Relaxed structures from a DFT study of CCHCHCHCH(C)O adsorbed on Ru(10-15)

They can include metastable forms and reference structures, such as a clean host or a free molecule. Learned potentials proposed many of the starting structures, and made any amorphous part.

A slab (C6H4ORu80), relaxed in rev-vdW-DF2 with the first 40 atoms held:
91
Lattice="12.5651 0 0 -1.1695 10.7792 0 0 0 22.5" pbc="T T F"
Ru 6.883 0.747 6
Ru 6.591 3.442 6
Ru 6.299 6.136 6
Ru 6.006 8.831 6
Ru 0.308 0.034 6.134
Ru 0.016 2.728 6.134
Ru -0.276 5.423 6.134
Ru -0.569 8.118 6.134
Ru 4.544 1.856 6.804
Ru 4.252 4.551 6.804
Ru 3.96 7.246 6.804
Ru 3.667 9.941 6.804
Ru 10.535 1.143 6.937
Ru 10.242 3.838 6.937
Ru 9.95 6.533 6.937
Ru 9.657 9.227 6.937
Ru 2.498 0.271 7.607
Ru 2.205 2.966 7.607
Ru 1.913 5.661 7.607
Ru 1.621 8.355 7.607
Ru 8.196 2.252 7.741
Ru 7.903 4.947 7.741
Ru 7.611 7.642 7.741
Ru 7.318 10.337 7.741
Ru 0.159 1.381 8.411
Ru -0.134 4.075 8.411
Ru -0.426 6.77 8.411
Ru -0.718 9.465 8.411
Ru 6.149 0.667 8.544
Ru 5.857 3.362 8.544
Ru 5.564 6.057 8.544
Ru 5.272 8.752 8.544
Ru 10.385 2.49 9.214
Ru 10.092 5.185 9.214
Ru 9.8 7.88 9.214
Ru 9.508 10.574 9.214
Ru 3.81 1.777 9.348
Ru 3.518 4.471 9.348
Ru 3.225 7.166 9.348
Ru 2.933 9.861 9.348
Ru 8.322 0.899 9.994
Ru 8.043 3.613 10.01
Ru 7.757 6.304 10.014
Ru 7.459 8.999 10.012
Ru 1.765 0.188 10.119
Ru 1.47 2.886 10.112
Ru 1.181 5.579 10.122
Ru 0.892 8.274 10.113
Ru 5.999 2.02 10.796
Ru 5.695 4.711 10.799
Ru 5.425 7.407 10.802
Ru 5.139 10.095 10.802
Ru 11.13 9.371 10.95
Ru 11.989 1.307 10.959
Ru 11.677 3.974 10.963
Ru 11.387 6.69 10.958
Ru 3.935 0.432 11.629
Ru 3.637 3.128 11.633
Ru 3.343 5.816 11.636
Ru 3.061 8.502 11.637
Ru 9.635 2.475 11.7
Ru 9.328 5.114 11.728
Ru 9.064 7.787 11.77
Ru 8.781 10.516 11.846
Ru 1.619 1.555 12.34
Ru 1.29 4.229 12.339
Ru 1.002 6.906 12.339
Ru 0.743 9.604 12.336
Ru 7.233 3.552 12.473
Ru 6.95 6.178 12.483
Ru 7.49 0.852 12.593
Ru 6.655 8.883 12.616
Ru 11.613 5.314 13.101
Ru 11.348 8.016 13.125
Ru 11.188 10.723 13.125
C 9.367 1.155 13.218
Ru 5.291 1.951 13.234
Ru 11.882 2.621 13.153
Ru 5.005 4.641 13.236
Ru 4.723 7.329 13.237
Ru 4.423 10.026 13.233
C 8.566 9.079 13.274
C 10.085 1.676 14.346
C 9.265 9.082 14.64
O 10.171 7.964 14.669
H 9.651 2.523 14.89
C 10.191 10.286 14.922
C 11.126 0.926 14.985
H 8.526 8.944 15.458
H 10.941 9.96 15.656
H 11.689 1.452 15.765
